Relaxed crystal structures

Cu6PS5Br (R3c), relaxed in HSE06:
{"group": "R3c", "cell": {"a": 6.855, "c": 34.06}, "sites": [["Cu", "18b", 0.0181, 0.3945, 0], ["Cu", "18b", 0.1703, 0.3673, 0.0749], ["P", "6a", 0, 0, 0.246], ["S", "6a", 0, 0, 0.1856], ["S", "6a", 0, 0, 0.367], ["S", "18b", 0.0094, 0.4921, 0.9336], ["Br", "6a", 0, 0, 0.4958]]}

CuP2 (P21/c), relaxed in HSE06:
{"group": "P2_1/c", "cell": {"a": 5.803, "b": 4.813, "c": 7.538, "beta": 112.52}, "sites": [["Cu", "4e", 0.1467, 0.4597, 0.4185], ["P", "4e", 0.2502, 0.7776, 0.6999], ["P", "4e", 0.4079, 0.112, 0.5818]]}

CuP2 (P21/c), relaxed in HSE06:
{"group": "P2_1/c", "cell": {"a": 5.584, "b": 4.817, "c": 7.564, "beta": 100.52}, "sites": [["Cu", "4e", 0.1619, 0.4795, 0.4115], ["P", "4e", 0.2498, 0.7945, 0.1996], ["P", "4e", 0.4173, 0.1236, 0.3819]]}

Na2Cu2PH (Pmmn), relaxed in HSE06:
{"group": "Pmmn", "origin": 2, "cell": {"a": 8.821, "b": 5.048, "c": 5.328}, "sites": [["Na", "4f", 0.4284, 0.25, 0.1623], ["Cu", "4e", 0.25, 0.4893, 0.6796], ["P", "2b", 0.25, 0.75, 0.0051], ["H", "2a", 0.25, 0.25, 0.4752]]}

CuP2 (Pca21), relaxed in HSE06:
{"group": "Pca2_1", "cell": {"a": 7.558, "b": 4.824, "c": 10.841}, "sites": [["Cu", "4a", 0.1707, 0.2193, 0.0724], ["Cu", "4a", 0.4024, 0.2802, 0.9154], ["P", "4a", 0.4151, 0.5349, 0.116], ["P", "4a", 0.25, 0.8654, 0.198], ["P", "4a", 0.1247, 0.0353, 0.8669], ["P", "4a", 0.4672, 0.6327, 0.7846]]}

LiCu3P8 (P-1), relaxed in HSE06:
{"group": "P-1", "cell": {"a": 5.872, "b": 8.948, "c": 9.048, "alpha": 65.31, "beta": 110.16, "gamma": 108.25}, "sites": [["Li", "2i", 0.1279, 0.4379, 0.9597], ["Cu", "2i", 0.1463, 0.9421, 0.4766], ["Cu", "2i", 0.1498, 0.4855, 0.4335], ["Cu", "2i", 0.1441, 0.9837, 0.9349], ["P", "2i", 0.2634, 0.7497, 0.9533], ["P", "2i", 0.2488, 0.2378, 0.4624], ["P", "2i", 0.2619, 0.4678, 0.7201], ["P", "2i", 0.2485, 0.9628, 0.2396], ["P", "2i", 0.4029, 0.3466, 0.2408], ["P", "2i", 0.4135, 0.848, 0.732], ["P", "2i", 0.4086, 0.738, 0.341], ["P", "2i", 0.4035, 0.2341, 0.8452]]}

Cu3AgP8 (P-1), relaxed in HSE06:
{"group": "P-1", "cell": {"a": 5.906, "b": 9.005, "c": 9.093, "alpha": 65.31, "beta": 109.7, "gamma": 108.39}, "sites": [["Ag", "2i", 0.1394, 0.4301, 0.9639], ["Cu", "2i", 0.1472, 0.9425, 0.4784], ["Cu", "2i", 0.1495, 0.4858, 0.4318], ["Cu", "2i", 0.1431, 0.9842, 0.9354], ["P", "2i", 0.2691, 0.7545, 0.955], ["P", "2i", 0.2507, 0.2374, 0.4645], ["P", "2i", 0.2623, 0.4666, 0.717], ["P", "2i", 0.2491, 0.9623, 0.242], ["P", "2i", 0.4107, 0.3427, 0.2471], ["P", "2i", 0.4118, 0.8506, 0.7313], ["P", "2i", 0.4091, 0.739, 0.3412], ["P", "2i", 0.4027, 0.2331, 0.8443]]}

Cu4SiAs2P6 (P-1), relaxed in HSE06:
{"group": "P-1", "cell": {"a": 9.234, "b": 9.24, "c": 5.819, "alpha": 71.76, "beta": 71.97, "gamma": 84.45}, "sites": [["Cu", "2i", 0.56, 0.5438, 0.7729], ["Cu", "2i", 0.9387, 0.9642, 0.3589], ["Cu", "2i", 0.4644, 0.052, 0.2856], ["Cu", "2i", 0.0385, 0.4398, 0.3227], ["Si", "2i", 0.2416, 0.2508, 0.8834], ["As", "2i", 0.445, 0.2191, 0.5426], ["As", "2i", 0.6394, 0.3273, 0.6282], ["P", "2i", 0.0445, 0.2744, 0.7219], ["P", "2i", 0.7789, 0.9523, 0.7688], ["P", "2i", 0.7269, 0.5472, 0.996], ["P", "2i", 0.8712, 0.1774, 0.0796], ["P", "2i", 0.6827, 0.125, 0.9566], ["P", "2i", 0.8301, 0.3698, 0.2432]]}

Cu4SiAs2P6 (P-1), relaxed in r2SCANh:
{"group": "P-1", "cell": {"a": 9.218, "b": 9.223, "c": 5.78, "alpha": 71.8, "beta": 71.98, "gamma": 84.34}, "sites": [["Cu", "2i", 0.5647, 0.5445, 0.7752], ["Cu", "2i", 0.9374, 0.9657, 0.3613], ["Cu", "2i", 0.4655, 0.0509, 0.2876], ["Cu", "2i", 0.037, 0.4362, 0.3282], ["Si", "2i", 0.2415, 0.2498, 0.884], ["As", "2i", 0.4454, 0.2204, 0.5397], ["As", "2i", 0.6379, 0.3291, 0.6301], ["P", "2i", 0.0448, 0.2712, 0.7206], ["P", "2i", 0.7769, 0.9531, 0.7662], ["P", "2i", 0.7309, 0.5485, 0.9908], ["P", "2i", 0.871, 0.1765, 0.0817], ["P", "2i", 0.681, 0.125, 0.9588], ["P", "2i", 0.8306, 0.3704, 0.245]]}

Cu4SiAs2P6 (C2/c), relaxed in HSE06:
{"group": "C2/c", "cell": {"a": 17.531, "b": 5.822, "c": 12.371, "beta": 134.45}, "sites": [["Cu", "8f", 0.0113, 0.1915, 0.4639], ["Cu", "8f", 0.1891, 0.0805, 0.4342], ["Si", "4e", 0, 0.631, 0.25], ["As", "8f", 0.2288, 0.3609, 0.1277], ["P", "8f", 0.0846, 0.1295, 0.9491], ["P", "8f", 0.1091, 0.3859, 0.2691], ["P", "8f", 0.1508, 0.3937, 0.6754]]}

Cu4SiAs3P5 (P-1), relaxed in HSE06:
{"group": "P-1", "cell": {"a": 9.308, "b": 9.299, "c": 5.854, "alpha": 72.14, "beta": 71.75, "gamma": 84.48}, "sites": [["Cu", "2i", 0.5582, 0.5445, 0.7726], ["Cu", "2i", 0.9356, 0.9745, 0.3608], ["Cu", "2i", 0.4629, 0.0506, 0.2885], ["Cu", "2i", 0.0369, 0.449, 0.3062], ["Si", "2i", 0.2475, 0.2501, 0.8878], ["As", "2i", 0.4476, 0.2198, 0.5428], ["As", "2i", 0.6397, 0.3275, 0.6307], ["As", "2i", 0.0474, 0.2731, 0.7135], ["P", "2i", 0.7775, 0.9537, 0.7702], ["P", "2i", 0.7243, 0.5461, 0.9966], ["P", "2i", 0.864, 0.1777, 0.0876], ["P", "2i", 0.6797, 0.1251, 0.959], ["P", "2i", 0.8277, 0.3719, 0.2426]]}

Cu4SiAs3P5 (P1), relaxed in HSE06:
{"group": "P1", "cell": {"a": 5.845, "b": 9.309, "c": 9.307, "alpha": 84.71, "beta": 71.9, "gamma": 71.91}, "sites": [["Cu", "1a", 0, 0, 0], ["Cu", "1a", 0.0154, 0.4005, 0.5824], ["Cu", "1a", 0.0602, 0.9307, 0.4605], ["Cu", "1a", 0.3574, 0.9935, 0.5741], ["Cu", "1a", 0.3788, 0.5075, 0.4997], ["Cu", "1a", 0.4113, 0.8825, 0.0642], ["Cu", "1a", 0.4636, 0.5133, 0.0583], ["Cu", "1a", 0.9369, 0.4316, 0.9474], ["Si", "1a", 0.5665, 0.2145, 0.7694], ["Si", "1a", 0.8157, 0.7152, 0.2713], ["As", "1a", 0.2244, 0.1848, 0.9697], ["As", "1a", 0.3369, 0.2892, 0.1536], ["As", "1a", 0.9342, 0.0104, 0.7488], ["As", "1a", 0.9837, 0.6846, 0.4766], ["As", "1a", 0.6671, 0.5159, 0.2477], ["As", "1a", 0.9473, 0.3284, 0.359], ["P", "1a", 0.0642, 0.642, 0.8885], ["P", "1a", 0.1388, 0.7389, 0.0681], ["P", "1a", 0.4184, 0.2342, 0.5697], ["P", "1a", 0.4305, 0.5966, 0.7038], ["P", "1a", 0.4663, 0.9155, 0.2986], ["P", "1a", 0.6085, 0.7829, 0.6596], ["P", "1a", 0.6548, 0.0862, 0.2035], ["P", "1a", 0.6805, 0.4193, 0.8021], ["P", "1a", 0.742, 0.8265, 0.8462], ["P", "1a", 0.77, 0.1317, 0.395]]}
